Relaxed structures from a DFT study of these cases:
- an O vacancy with added N near the interface of amorphous Al2O3 on amorphous In3GaZn2O8
- an O vacancy near the interface of amorphous Al2O3 on amorphous In3GaZn2O8

They can include metastable forms and reference structures, such as a clean host or a free molecule. Learned potentials proposed many of the starting structures, and made any amorphous part.

A periodic cell (Al52Ga10In30NO157Zn20, charge +2, net moment 1 μB), relaxed in r2SCAN:
270
Lattice="11 0 0 0 11 0 0 0 26.1985" pbc="T T T"
O 0.335 10.069 0.226
O 7.532 9.422 0.306
In 8.24 3.496 0.369
O 5.462 7.072 0.393
In 2.519 3.746 0.621
Zn 3.553 0.355 0.794
Zn 6.912 0.185 0.856
Ga 5.703 5.239 1.009
O 9.195 5.181 0.967
In 3.467 7.449 1.113
In 9.414 9.124 1.105
O 6.009 3.216 1.159
O 1.341 7.737 1.16
O 3.836 5.206 1.419
In 0.068 6.054 1.41
Zn 0.035 2.461 1.619
O 9.174 2.251 1.724
O 3.274 9.678 1.741
O 3.306 2.064 1.917
Zn 1.341 9.713 1.965
O 1.029 4.002 2.274
O 9.441 7.482 2.413
O 5.839 0.113 2.484
O 0.867 0.821 2.556
O 8.842 10.546 2.569
O 6.503 5.701 2.703
Zn 8.438 5.724 2.686
In 5.339 2.139 2.803
O 3.97 7.284 3.166
Zn 4.122 5.196 3.408
Ga 10.329 0.125 3.482
Ga 2.341 1.571 3.459
Zn 8.884 2.754 3.542
O 0.583 6.546 3.614
O 0.229 9.461 3.621
In 4.286 9.5 3.569
O 7.174 1.994 3.941
O 9.441 4.538 4.007
Ga 10.188 7.746 4.117
In 7.264 10.71 4.149
O 4.724 3.547 4.218
O 3.551 0.414 4.283
In 0.655 4.481 4.306
Zn 2.329 7.156 4.284
O 6.131 8.95 4.271
O 10.065 1.511 4.624
In 6.397 6.903 4.561
O 2.663 5.319 4.819
O 1.786 2.617 4.876
O 8.526 7.137 5.014
O 2.923 8.772 5.213
Zn 1.153 9.525 5.376
In 6.337 2.899 5.633
O 8.835 10.151 5.55
O 6.85 5.004 5.703
O 10.838 8.119 5.893
Zn 4.336 0.547 6.038
O 6.388 0.556 6.001
In 8.967 5.044 6.049
In 3.168 3.916 6.174
O 0.123 4.874 6.308
O 5.116 6.917 6.251
In 9.133 1.013 6.443
Zn 1.149 1.647 6.455
O 4.527 2.411 6.631
O 8.202 2.981 6.743
In 8.872 8.416 6.837
O 0.984 10.746 6.838
Zn 0.402 6.604 7.066
In 3.897 8.303 7.098
Zn 5.842 5.501 7.323
O 10.579 2.197 7.402
O 4.295 10.348 7.592
O 2.092 2.821 7.711
O 9.374 6.453 7.658
O 1.785 7.826 7.836
O 7.146 8.767 7.94
In 6.439 10.797 8.004
O 4.158 4.726 8.092
Ga 0.912 9.518 8.204
O 8.393 0.591 8.361
In 4.001 2.585 8.713
In 7.788 2.801 8.844
O 10.166 9.193 8.798
O 5.964 1.744 8.911
O 6.83 4.861 8.912
In 0.407 3.113 9.125
O 4.375 8.073 9.206
Zn 8.648 5.633 9.258
O 9.458 3.875 9.674
Zn 2.322 7.552 9.78
O 1.839 9.693 9.797
In 6.57 8.183 9.859
In 3.976 10.141 9.868
O 3.296 1.119 10.018
In 4.859 5.227 10.082
In 9.278 0.077 10.163
O 10.908 1.317 10.17
O 6.103 10.226 10.172
O 1.936 3.772 10.332
Ga 10.187 8.082 10.341
O 8.526 7.246 10.398
Zn 1.522 0.452 10.637
O 0.568 6.936 10.57
O 4.673 3.273 10.731
Zn 5.978 1.666 10.925
O 7.982 1.68 10.856
O 3.246 6.36 11.037
O 6.033 6.579 11.155
O 9.905 9.557 11.523
Ga 3.033 2.747 11.566
In 9.211 3 11.847
In 1.486 5.352 11.783
O 3.725 9.576 12.001
Zn 7.887 6.472 12.141
O 2.066 1.303 12.291
O 10.912 3.985 12.286
In 4.499 7.539 12.305
O 7.906 4.575 12.462
O 5.276 1.265 12.678
O 2.902 4.097 12.82
O 6.226 8.65 12.753
Zn 5.534 10.409 12.812
O 9.988 1.43 13.277
Ga 9.937 9.036 13.312
O 8.708 7.643 13.497
Ga 0.804 1.422 13.582
In 2.462 9.508 13.66
O 0.619 8.43 13.769
O 0.92 5.711 13.926
Al 0.011 4.24 14.007
O 3.4 7.565 14.005
O 5.655 3.947 14.137
Al 7.486 4.254 14.145
Ga 5.85 2.095 14.197
Zn 3.833 4.532 14.338
O 7.668 2.473 14.411
O 0.982 2.916 14.644
In 7.168 8.621 14.604
O 1.325 10.989 14.614
O 6.509 10.62 14.716
O 9.457 4.55 14.754
Al 0.747 7.092 14.928
O 9.435 9.984 14.862
In 9.074 1.14 15.215
O 7.269 5.745 15.227
O 3.071 9.415 15.73
Al 8.971 5.898 15.773
O 5.157 1.611 15.897
O 4.046 5.803 15.879
O 10.174 7.216 15.854
Al 3.628 7.67 15.852
O 5.645 7.708 15.93
O 1.914 6.9 16.209
Al 6.156 0.192 16.335
O 3.025 3.549 16.3
Al 5.779 5.881 16.276
Al 9.788 8.947 16.313
Al 1.811 10.526 16.322
Al 1.317 2.668 16.368
O 10.377 2.16 16.6
O 8.076 8.613 16.65
Al 2.422 5.245 16.723
O 7.714 0.848 16.935
O 2.003 1.166 16.934
Al 4.526 2.865 17.001
O 0.741 4.348 16.974
O 0.294 9.663 16.987
O 5.763 4.183 17.066
O 8.8 4.88 17.266
O 5.504 9.899 17.344
Al 10.112 3.709 17.367
Al 6.521 8.343 17.456
O 6.683 6.381 17.934
O 3.911 7.769 17.875
Al 7.185 4.578 18.04
O 2.559 10.235 18.203
Al 4.106 9.453 18.336
O 4.175 2.007 18.506
O 2.655 5.334 18.491
Al 7.775 1.275 18.654
Al 0.86 9.53 18.729
Al 2.484 1.111 18.77
O 1.409 2.603 18.921
O 7.399 3.011 18.887
O 10.024 3.343 19.103
Al 2.895 6.981 19.089
Al 1.354 4.367 19.247
O 1.392 7.891 19.233
O 6.832 8.562 19.211
O 6.358 0.481 19.296
O 9.289 0.801 19.411
O 10.181 8.971 19.35
O 0.758 0.188 19.545
Al 10.835 1.81 19.55
O 0.054 5.563 19.47
Al 7.21 6.908 19.662
N 7.549 4.254 19.854
O 8.896 6.593 19.949
Al 10.69 7.288 19.914
Al 9.443 4.825 20.021
Al 4.961 1.425 20.059
O 4.498 9.429 20.07
Al 9.44 10.255 20.291
Al 6.281 9.903 20.36
O 3.258 0.808 20.476
O 3.598 6.671 20.693
O 6.092 6.208 20.847
O 1.919 4.269 20.991
O 5.762 2.68 21.095
O 7.924 10.161 21.096
O 0.377 1.888 21.299
Al 6.16 4.439 21.3
Al 0.915 0.168 21.452
O 5.485 0.221 21.519
O 1.955 9.746 21.519
Al 3.727 10.267 21.541
O 0.119 7.303 21.638
O 9.846 4.554 21.726
Al 2.983 5.439 21.781
Al 5.002 7.388 21.756
O 10.367 10.385 21.759
O 6.234 8.653 21.945
Al 1.355 3.03 22.135
Al 6.439 1.527 22.34
O 4.386 4.499 22.329
Al 1.646 8.129 22.399
Al 0.134 5.705 22.615
O 3.624 8.414 22.551
O 8.111 2.142 22.676
Al 7.56 9.512 22.69
O 7.173 4.73 22.825
Al 8.734 3.861 22.917
O 1.928 6.326 22.863
O 2.731 2.311 23.012
O 0.709 4.039 23.372
O 3.896 10.827 23.396
O 0.945 0.365 23.457
Al 4.123 3.243 23.533
O 8.985 8.857 23.51
Al 10.449 9.995 23.463
O 7.037 0.013 23.631
O 5.127 6.681 23.552
O 5.535 2.19 23.758
Al 2.573 0.787 23.915
O 9.98 5.868 23.946
O 0.712 8.759 23.877
Al 6.518 5.746 24.138
Al 4.12 8.028 24.198
Al 8.441 1.363 24.279
Al 5.368 10.845 24.391
Al 9.263 7.343 24.472
O 9.785 0.278 24.624
O 9.282 3.323 24.562
O 7.533 7.063 24.813
O 5.399 9.117 24.824
Al 10.973 3.959 24.956
O 3.972 3.343 25.306
O 2.809 8.024 25.338
Al 0.455 0.646 25.414
O 6.438 4.591 25.483
O 2.271 0.664 25.603
Al 5.648 2.556 25.634
Al 0.997 8.398 25.638
O 7.419 1.751 25.686
Al 6.549 8.186 25.804
O 5.16 0.734 25.922
O 0.382 2.394 25.857
O 10.238 7.771 25.869
O 0.992 4.995 25.982

A periodic cell (Al52Ga10In30NO157Zn20, charge +1), relaxed in HSE06:
270
Lattice="11 0 0 0 11 0 0 0 26.1985" pbc="T T T"
O 0.305 10.018 0.221
O 7.528 9.415 0.294
In 8.23 3.495 0.392
O 5.425 7.099 0.361
In 2.55 3.733 0.668
Zn 6.911 0.176 0.844
Zn 3.566 0.333 0.791
O 9.187 5.168 0.978
Ga 5.703 5.272 0.995
O 6.022 3.223 1.141
In 3.442 7.45 1.097
O 1.314 7.68 1.117
In 9.392 9.072 1.096
O 3.844 5.206 1.405
In 0.068 5.994 1.419
Zn 0.047 2.395 1.641
O 9.178 2.25 1.712
O 3.261 9.653 1.746
O 3.299 2.037 1.922
Zn 1.327 9.696 1.957
O 1.024 3.97 2.275
O 9.476 7.454 2.394
O 5.843 0.127 2.465
O 0.868 0.777 2.576
O 8.851 10.496 2.572
O 6.5 5.739 2.675
Zn 8.438 5.717 2.701
In 5.361 2.134 2.776
O 3.942 7.267 3.131
Zn 4.144 5.185 3.407
Ga 10.316 0.077 3.512
Ga 2.344 1.537 3.481
Zn 8.882 2.725 3.542
O 0.589 6.502 3.602
O 0.238 9.426 3.621
In 4.269 9.461 3.577
O 7.168 1.974 3.942
O 9.434 4.518 4.004
Ga 10.211 7.716 4.108
O 4.755 3.525 4.165
O 6.143 8.941 4.185
In 7.259 10.712 4.168
O 3.527 0.357 4.291
In 0.657 4.442 4.315
Zn 2.337 7.103 4.286
O 10.048 1.491 4.601
In 6.426 6.921 4.574
O 2.682 5.274 4.822
O 1.779 2.593 4.877
O 8.54 7.157 4.987
O 2.95 8.707 5.209
Zn 1.186 9.483 5.371
In 6.324 2.907 5.608
O 8.84 10.195 5.575
O 6.854 5.024 5.662
O 10.838 8.106 5.884
Zn 4.33 0.545 6.045
O 6.352 0.516 5.989
In 8.96 5.015 6.044
In 3.132 3.905 6.216
O 0.104 4.876 6.281
O 5.17 6.972 6.262
In 9.165 1.072 6.473
Zn 1.181 1.597 6.511
O 4.538 2.427 6.607
O 8.129 2.98 6.734
In 8.883 8.431 6.815
O 1.182 10.666 6.843
Zn 0.377 6.594 7.067
In 3.895 8.294 7.11
Zn 5.856 5.5 7.303
O 10.621 2.015 7.498
O 9.347 6.45 7.628
O 4.317 10.329 7.604
O 2.141 2.837 7.727
O 1.791 7.791 7.848
O 7.183 8.784 7.947
In 6.441 10.799 8
O 4.181 4.742 8.088
Ga 0.942 9.496 8.207
O 8.363 0.586 8.381
In 4.014 2.583 8.702
In 7.787 2.803 8.831
O 10.193 9.196 8.799
O 5.962 1.747 8.923
O 6.83 4.867 8.917
In 0.388 3.028 9.084
Zn 8.65 5.628 9.246
O 4.374 8.069 9.205
O 9.452 3.866 9.665
Zn 2.307 7.551 9.792
In 6.561 8.173 9.827
O 1.845 9.691 9.811
In 3.969 10.148 9.852
O 3.286 1.117 10.004
In 4.855 5.243 10.058
In 9.285 0.108 10.156
O 6.078 10.189 10.184
O 1.854 3.77 10.337
Ga 10.169 8.099 10.342
O 10.872 1.357 10.356
O 8.518 7.244 10.398
O 0.552 6.961 10.603
Zn 1.518 0.459 10.654
O 4.635 3.299 10.718
Zn 5.978 1.739 10.938
O 7.98 1.703 10.868
O 3.237 6.355 11.038
O 6.014 6.596 11.145
Ga 2.983 2.785 11.538
O 9.866 9.562 11.527
In 9.255 2.997 11.813
In 1.457 5.356 11.77
O 3.706 9.574 12.009
Zn 7.877 6.471 12.144
O 2.092 1.327 12.308
O 10.897 4.018 12.321
In 4.476 7.546 12.29
O 7.942 4.574 12.502
O 5.334 1.26 12.689
Zn 5.538 10.401 12.741
O 2.886 4.125 12.806
O 6.186 8.633 12.801
O 10.016 1.475 13.333
Ga 9.928 9.039 13.315
O 8.685 7.665 13.517
Ga 0.834 1.446 13.597
In 2.468 9.503 13.678
O 0.614 8.45 13.793
O 0.914 5.729 13.933
Al 0.023 4.25 14.032
O 3.406 7.577 14.01
Ga 5.881 2.063 14.224
O 5.663 3.917 14.154
Al 7.489 4.237 14.164
Zn 3.844 4.506 14.323
O 7.679 2.476 14.471
O 1.363 0.004 14.62
In 7.154 8.65 14.614
O 1.013 2.938 14.669
O 6.534 10.643 14.742
O 9.492 4.544 14.825
Al 0.75 7.1 14.937
O 9.449 10.001 14.868
In 9.098 1.153 15.229
O 7.277 5.725 15.248
O 3.071 9.407 15.749
Al 8.973 5.909 15.789
Al 3.628 7.665 15.849
O 5.179 1.611 15.93
O 4.053 5.8 15.875
O 10.178 7.226 15.864
O 5.652 7.703 15.939
O 1.921 6.892 16.212
O 3.04 3.552 16.32
Al 5.782 5.881 16.28
Al 9.792 8.957 16.304
Al 1.819 10.532 16.326
Al 6.187 0.199 16.361
Al 1.331 2.673 16.39
O 10.399 2.17 16.608
O 8.08 8.618 16.648
Al 2.444 5.247 16.732
O 2.016 1.169 16.947
O 7.741 0.86 16.956
Al 4.538 2.868 17.017
O 0.766 4.349 17.01
O 0.298 9.671 16.986
O 5.765 4.193 17.089
Al 10.121 3.726 17.347
O 8.811 4.903 17.294
O 5.515 9.898 17.347
Al 6.527 8.341 17.456
O 6.687 6.39 17.94
O 3.911 7.769 17.885
Al 7.193 4.598 18.043
O 2.563 10.243 18.21
Al 4.107 9.456 18.324
O 4.18 2.02 18.523
O 2.657 5.342 18.501
Al 7.784 1.303 18.665
Al 0.862 9.54 18.726
Al 2.496 1.12 18.778
O 1.421 2.605 18.93
O 7.414 3.039 18.913
O 10.046 3.355 19.085
Al 2.887 6.988 19.093
Al 1.331 4.376 19.223
O 1.389 7.904 19.231
O 6.823 8.564 19.21
O 6.361 0.505 19.283
O 10.181 8.982 19.339
O 9.295 0.822 19.416
O 0.045 5.586 19.442
O 0.755 0.192 19.544
Al 10.846 1.821 19.546
Al 7.205 6.916 19.668
N 7.56 4.253 19.845
Al 10.684 7.3 19.901
Al 9.444 4.834 19.995
O 8.891 6.603 19.95
Al 4.971 1.44 20.071
O 4.498 9.456 20.059
Al 6.276 9.923 20.343
Al 9.444 10.268 20.275
O 3.263 0.821 20.48
O 3.585 6.679 20.701
O 6.084 6.216 20.848
O 1.889 4.29 20.991
O 5.77 2.706 21.103
O 7.924 10.165 21.067
O 0.382 1.888 21.296
Al 6.195 4.452 21.303
Al 0.907 0.171 21.45
O 5.505 0.254 21.505
O 1.951 9.755 21.509
Al 3.722 10.287 21.523
O 0.117 7.314 21.62
O 9.883 4.534 21.678
O 10.359 10.391 21.747
Al 2.967 5.446 21.788
Al 4.989 7.401 21.754
O 6.215 8.677 21.929
Al 1.331 3.05 22.131
Al 6.47 1.563 22.349
O 4.359 4.506 22.355
Al 1.635 8.136 22.386
O 3.601 8.422 22.542
Al 0.104 5.71 22.583
O 8.115 2.24 22.711
Al 7.537 9.547 22.666
O 7.174 4.777 22.832
O 1.892 6.326 22.86
O 2.694 2.328 23.034
Al 8.795 4.018 22.988
O 0.939 0.355 23.443
O 0.668 4.042 23.382
Al 10.423 9.992 23.444
O 3.895 10.849 23.357
Al 4.104 3.241 23.543
O 5.102 6.709 23.541
O 8.953 8.876 23.481
O 7.036 0.048 23.595
O 5.511 2.182 23.756
O 9.783 5.857 23.777
Al 2.563 0.778 23.9
O 0.687 8.758 23.857
Al 6.483 5.773 24.136
Al 4.104 8.062 24.19
Al 8.49 1.446 24.277
Al 9.206 7.351 24.419
Al 5.37 10.894 24.352
O 9.784 0.285 24.604
O 9.323 3.316 24.604
O 7.49 7.094 24.8
O 5.383 9.159 24.799
Al 0.043 3.806 24.993
O 3.962 3.323 25.318
O 2.79 8.03 25.322
Al 0.467 0.566 25.403
O 6.417 4.621 25.478
O 2.279 0.56 25.579
Al 5.65 2.558 25.629
Al 0.965 8.368 25.618
O 7.422 1.775 25.665
O 10.207 7.741 25.803
Al 6.515 8.215 25.784
O 5.167 0.739 25.909
O 0.418 2.29 25.877
O 0.983 4.911 25.991

A periodic cell (Al52Ga10In30NO157Zn20, charge +1), relaxed in HSE06:
270
Lattice="11 0 0 0 11 0 0 0 26.1985" pbc="T T T"
O 0.335 10.034 0.222
O 7.542 9.458 0.266
In 8.229 3.506 0.437
O 5.501 7.161 0.601
In 2.583 3.724 0.687
Zn 6.944 0.226 0.818
Zn 3.623 0.312 0.788
O 9.238 5.156 1.026
Ga 5.729 5.282 1.067
In 3.445 7.442 1.134
In 9.38 9.071 1.113
O 5.99 3.171 1.155
O 1.298 7.683 1.165
O 3.862 5.202 1.433
In 0.104 5.97 1.463
Zn 0.056 2.381 1.648
O 9.184 2.235 1.724
O 3.271 9.648 1.762
O 3.299 2.013 1.924
Zn 1.336 9.706 1.973
O 1.044 3.949 2.297
O 5.856 0.118 2.427
O 9.464 7.465 2.42
O 0.869 0.763 2.591
O 8.859 10.491 2.588
Zn 8.467 5.713 2.733
In 5.353 2.109 2.793
O 6.53 5.663 2.754
O 3.921 7.242 3.174
Zn 4.128 5.164 3.439
Ga 10.324 0.062 3.531
Ga 2.35 1.517 3.486
Zn 8.88 2.701 3.557
O 0.575 6.478 3.633
O 0.246 9.415 3.643
In 4.264 9.426 3.596
O 7.165 1.949 3.954
O 9.444 4.487 4.03
Ga 10.207 7.713 4.129
O 4.737 3.499 4.189
O 6.146 8.919 4.186
In 7.258 10.69 4.159
O 3.541 0.337 4.289
In 0.652 4.411 4.339
Zn 2.319 7.085 4.32
O 10.052 1.475 4.618
In 6.434 6.899 4.59
O 2.667 5.254 4.847
O 1.782 2.564 4.89
O 8.543 7.132 5.011
O 2.949 8.689 5.237
Zn 1.188 9.47 5.388
In 6.322 2.882 5.619
O 8.835 10.167 5.583
O 6.857 4.995 5.682
O 10.841 8.089 5.904
Zn 4.331 0.509 6.048
O 6.351 0.481 5.989
In 8.961 4.989 6.061
In 3.135 3.87 6.218
O 0.104 4.843 6.309
O 5.181 6.953 6.281
In 9.161 1.042 6.48
Zn 1.176 1.576 6.524
O 4.534 2.389 6.613
O 8.13 2.947 6.741
In 8.88 8.41 6.839
O 1.19 10.647 6.863
Zn 0.376 6.568 7.077
In 3.896 8.26 7.131
Zn 5.861 5.473 7.313
O 10.614 1.987 7.511
O 9.35 6.426 7.642
O 4.316 10.295 7.609
O 2.136 2.817 7.741
O 1.793 7.762 7.865
O 7.185 8.754 7.988
In 6.442 10.762 7.998
O 4.175 4.715 8.081
Ga 0.942 9.467 8.215
O 8.363 0.554 8.385
In 4.014 2.546 8.697
In 7.786 2.775 8.833
O 10.191 9.158 8.786
O 5.962 1.718 8.909
O 6.83 4.816 8.915
In 0.383 3.013 9.085
Zn 8.633 5.599 9.242
O 4.372 8.046 9.235
O 9.448 3.844 9.683
Zn 2.284 7.521 9.808
O 1.833 9.663 9.828
In 3.959 10.121 9.844
In 6.558 8.17 9.886
O 3.28 1.085 9.993
In 4.83 5.211 10.042
In 9.288 0.091 10.158
O 6.065 10.198 10.187
Ga 10.153 8.062 10.325
O 10.873 1.341 10.364
O 1.823 3.755 10.367
O 8.503 7.209 10.398
O 0.532 6.929 10.621
Zn 1.52 0.447 10.652
O 4.625 3.268 10.706
Zn 5.973 1.661 10.904
O 7.979 1.679 10.865
O 3.212 6.322 11.045
O 6.002 6.522 11.131
Ga 2.988 2.78 11.538
O 9.851 9.527 11.504
In 9.242 2.982 11.813
In 1.431 5.328 11.802
O 3.714 9.556 12.011
Zn 7.862 6.407 12.124
O 2.106 1.325 12.307
In 4.469 7.51 12.265
O 10.852 4.031 12.379
O 7.953 4.541 12.566
O 5.335 1.253 12.666
O 6.223 8.576 12.669
Zn 5.519 10.365 12.742
O 2.889 4.111 12.819
O 10.024 1.456 13.296
Ga 9.927 8.978 13.275
O 8.699 7.595 13.486
Ga 0.84 1.468 13.579
In 2.457 9.485 13.647
O 0.627 8.413 13.742
O 0.908 5.691 13.994
O 3.399 7.557 13.992
Al 10.968 4.244 14.095
Ga 5.895 2.086 14.166
O 5.681 3.933 14.236
Al 7.537 4.233 14.245
Zn 3.841 4.513 14.328
O 7.695 2.442 14.461
In 7.13 8.543 14.533
O 6.359 10.48 14.644
O 1.325 10.983 14.567
O 0.953 2.923 14.705
O 9.425 9.956 14.793
Al 0.763 7.106 14.932
O 9.457 4.513 14.962
In 9.131 1.1 15.173
O 7.297 5.734 15.307
O 3.021 9.386 15.742
O 10.21 7.274 15.84
Al 3.634 7.649 15.819
O 5.242 1.605 15.884
O 4.05 5.788 15.896
Al 8.993 5.97 15.883
O 5.61 7.71 15.881
Al 6.142 0.105 16.247
O 1.922 6.885 16.222
O 3.023 3.553 16.28
Al 5.781 5.869 16.317
Al 9.752 8.977 16.262
Al 1.795 10.556 16.254
Al 1.234 2.658 16.441
O 10.399 2.077 16.644
O 8.062 8.521 16.588
Al 2.393 5.207 16.698
O 7.815 0.444 16.763
O 2.089 1.178 16.853
Al 4.587 2.921 16.903
O 0.252 9.751 16.958
O 0.672 4.293 17.096
O 5.794 4.211 17.17
O 5.453 9.905 17.349
Al 9.788 3.568 17.387
Al 6.495 8.349 17.394
O 8.905 5.154 17.452
O 8.067 2.902 17.887
O 6.56 6.452 17.903
O 3.908 7.782 17.875
Al 7.313 4.504 18.079
O 2.559 10.323 18.242
Al 7.916 1.228 18.337
Al 4.065 9.455 18.338
O 4.278 2.111 18.42
O 2.533 5.32 18.47
Al 2.668 1.219 18.639
Al 0.83 9.63 18.664
O 1.456 2.516 18.872
Al 2.799 6.964 18.949
Al 1.099 4.347 19.07
O 1.423 8.022 19.11
O 6.466 0.623 19.155
O 10.268 3.445 19.183
O 6.759 8.616 19.175
O 9.314 0.861 19.349
O 10.136 8.928 19.341
O 10.913 5.773 19.447
Al 10.911 1.78 19.561
Al 6.826 6.922 19.596
O 0.605 0.074 19.679
Al 10.95 7.446 19.917
Al 5.115 1.603 19.954
N 7.578 4.788 19.972
Al 9.506 4.826 20.046
O 8.306 6.195 20.111
O 4.49 9.403 20.144
O 3.393 0.931 20.328
Al 6.359 10.05 20.283
Al 9.542 10.328 20.261
O 3.317 6.845 20.613
O 1.764 4.357 20.924
O 5.735 6.412 20.852
O 5.934 2.884 20.966
O 7.982 10.168 21.017
O 0.429 1.883 21.304
O 5.573 0.419 21.373
Al 6.104 4.681 21.381
Al 4.725 7.836 21.363
Al 3.775 10.575 21.456
Al 0.881 0.164 21.569
O 0.157 7.393 21.637
O 2.075 9.859 21.583
O 9.907 4.572 21.714
Al 2.901 5.515 21.69
O 10.35 10.366 21.82
O 6.136 8.81 21.926
Al 1.34 3.099 22.11
O 4.312 4.572 22.226
Al 6.504 1.714 22.325
Al 1.698 8.174 22.464
Al 0.127 5.726 22.613
Al 7.527 9.591 22.625
O 8.154 2.327 22.726
O 3.573 8.288 22.66
O 7.154 4.899 22.875
O 1.866 6.315 22.877
O 2.742 2.399 22.996
Al 8.794 4.135 23.039
O 3.976 10.943 23.271
O 0.674 4.043 23.402
O 6.999 0.087 23.533
O 0.996 0.421 23.469
Al 4.105 3.392 23.535
O 8.898 8.866 23.488
Al 10.359 9.951 23.504
O 5.564 2.406 23.691
O 9.757 5.885 23.765
Al 2.638 0.854 23.897
O 0.691 8.793 23.887
O 4.953 6.431 24.069
Al 8.558 1.539 24.288
Al 6.491 5.765 24.285
Al 4.102 7.894 24.275
Al 5.396 10.8 24.337
Al 9.175 7.36 24.454
O 9.802 0.306 24.597
O 9.346 3.352 24.633
O 5.351 9.098 24.818
O 7.494 7.101 24.892
Al 0.08 3.786 25.02
O 3.975 3.361 25.312
Al 0.529 0.56 25.379
O 2.765 8.035 25.382
O 2.348 0.568 25.565
Al 5.664 2.572 25.603
O 6.554 4.606 25.609
O 7.444 1.788 25.652
Al 0.967 8.383 25.661
O 5.177 0.75 25.82
O 10.205 7.774 25.803
O 0.448 2.271 25.888
Al 6.499 8.219 25.852
O 1.008 4.899 26.014
